Relaxed surfaces of CSnAs7In7S32 (P1)

Miller indices refer to the conventional cell with roughly a = 11.4 Å, b = 11.4 Å, c = 9.2 Å, alpha = 90.0°, beta = 89.9°, gamma = 89.9°. A slab's termination, or an adsorbate's site, needn't be the most stable one. Unless it was free, the lattice is the bulk crystal's, which may come from another functional.

A (-111) slab (14 As, 2 C, 14 In, 64 S and 2 Sn atoms), relaxed in r2SCAN+rVV10 with the first 48 atoms held:
96
Lattice="14.6212 0 0 5.7206 13.4619 0 0 0 24.5546" pbc="T T F"
S 6.098 13.376 9.906
S 11.164 0.313 10.203
S 5.473 3.44 10.173
S 1.604 3.671 10.324
S 10.563 6.778 10.256
S 6.684 7.082 10.29
S 15.655 10.083 10.293
S 11.824 10.436 10.254
S 4.25 0.174 10.483
S 9.299 3.475 10.518
S 12.763 3.806 10.526
S 14.403 6.903 10.505
S 3.202 7.202 10.508
S 4.902 10.302 10.493
S 8.355 10.56 10.483
S 7.725 0.363 10.628
In 13.303 1.382 10.926
In 3.66 4.833 11.124
As 14.57 4.828 11.112
As 5.026 8.188 11.148
As 10.179 11.568 11.111
As 9.555 1.406 11.159
In 8.739 8.205 11.154
In 13.831 11.459 11.335
S 6.074 1.831 13.246
S 6.692 11.885 13.22
S 9.969 1.509 13.297
S 14.973 4.939 13.292
S 11.302 5.318 13.326
S 5.339 8.337 13.281
S 15.935 8.69 13.311
S 10.559 11.625 13.252
S 13.79 1.609 13.377
S 4.248 5.012 13.533
S 7.825 5.311 13.463
S 17.803 12.058 13.525
S 2.603 1.94 13.565
S 9.363 8.431 13.557
S 13.018 8.856 13.636
S 14.408 11.399 13.727
In 8.117 2.926 14.128
Sn 13.292 6.499 14.147
As 19.667 13.022 14.081
As 4.44 2.937 14.165
As 9.564 6.375 14.213
C 14.617 9.631 14.168
In 18.012 9.662 14.196
In 8.7 13.009 14.152
S 9.837 1.743 6.554
S 16.496 8.591 6.966
S 5.685 8.995 7.008
S 13.008 12.787 6.976
S 15.911 6.702 7.127
S 6.691 2.664 7.185
S 11.749 5.666 7.267
S 6.512 10.834 7.288
S 4.419 5.565 7.363
S 9.887 8.896 7.385
S 8.331 5.807 7.519
C 5.304 11.988 7.508
S 9.08 0.123 7.584
S 3.523 2.02 7.575
S 18.249 11.812 7.562
S 13.197 9.344 7.656
S 0.338 0.104 7.857
As 4.894 3.678 8.026
In 8.923 3.484 8.059
As 10.096 6.964 8.076
As 15.063 10.351 8.093
In 13.577 6.983 8.18
In 5.535 0.569 8.312
Sn 18.343 9.451 8.502
S 14.929 9.747 15.965
S 15.522 3.527 16.141
S 10.38 0.084 16.232
In 2.924 4.904 16.239
S 5.99 6.948 16.156
S 10.995 10.266 16.209
In 13.144 11.451 16.155
S 20.037 13.397 16.2
In 12.372 1.441 16.255
S 4.792 3.291 16.284
S 9.835 6.642 16.337
In 7.992 8.327 16.25
S 8.639 3.235 16.496
S 13.766 6.651 16.505
S 18.846 10.062 16.472
S 9.25 13.422 16.492
S 7.036 0.228 16.934
S 12.122 3.713 16.909
S 17.235 7.146 16.932
S 7.69 10.518 17.09
As 8.956 1.281 17.529
As 14.112 4.646 17.478
As 4.601 8.135 17.5
As 9.7 11.519 17.558
